Relaxed crystal structures

HgSn7 (P6/mmm), relaxed in r2SCAN:
{"group": "P6/mmm", "cell": {"a": 6.433, "c": 6.03}, "sites": [["Hg", "1a", 0, 0, 0], ["Sn", "1b", 0, 0, 0.5], ["Sn", "3f", 0.5, 0, 0], ["Sn", "3g", 0.5, 0, 0.5]]}

TiMo2Sn (I4/mmm), relaxed in r2SCAN:
{"group": "I4/mmm", "cell": {"a": 4.369, "c": 7.099}, "sites": [["Ti", "2a", 0, 0, 0], ["Mo", "4d", 0, 0.5, 0.25], ["Sn", "2b", 0, 0, 0.5]]}

TcSn2 (I4/mcm), relaxed in PBE:
{"group": "I4/mcm", "cell": {"a": 6.706, "c": 5.43}, "sites": [["Tc", "4a", 0, 0, 0.25], ["Sn", "8h", 0.1572, 0.6572, 0]]}

TcSn2 (I4/m), relaxed in r2SCAN:
{"group": "I4/m", "cell": {"a": 6.661, "c": 5.41}, "sites": [["Tc", "4e", 0, 0, 0.2345], ["Sn", "8h", 0.1625, 0.6515, 0]]}

Ti2RuSn (Fm-3m), relaxed in PBE:
{"group": "Fm-3m", "cell": {"a": 6.469}, "sites": [["Sn", "4a", 0, 0, 0], ["Ru", "4b", 0.5, 0.5, 0.5], ["Ti", "8c", 0.25, 0.25, 0.25]]}

HgPb5Sn2 (P4/mmm), relaxed in r2SCAN:
{"group": "P4/mmm", "cell": {"a": 5.065, "c": 9.182}, "sites": [["Sn", "1a", 0, 0, 0], ["Sn", "1b", 0, 0, 0.5], ["Hg", "1c", 0.5, 0.5, 0], ["Pb", "1d", 0.5, 0.5, 0.5], ["Pb", "4i", 0, 0.5, 0.2422]]}

Ta2MoSn (P42/mmc), relaxed in r2SCAN:
{"group": "P4_2/mmc", "cell": {"a": 5.227, "c": 5.207}, "sites": [["Mo", "2e", 0, 0, 0.25], ["Sn", "2c", 0, 0.5, 0], ["Ta", "4k", 0.251, 0.5, 0.5]]}

LaPtSn3 (I4mm), relaxed in r2SCAN:
{"group": "I4mm", "cell": {"a": 4.905, "c": 10.729}, "sites": [["La", "2a", 0, 0, 0], ["Pt", "2a", 0, 0, 0.6718], ["Sn", "2a", 0, 0, 0.4302], ["Sn", "4b", 0, 0.5, 0.2662]]}
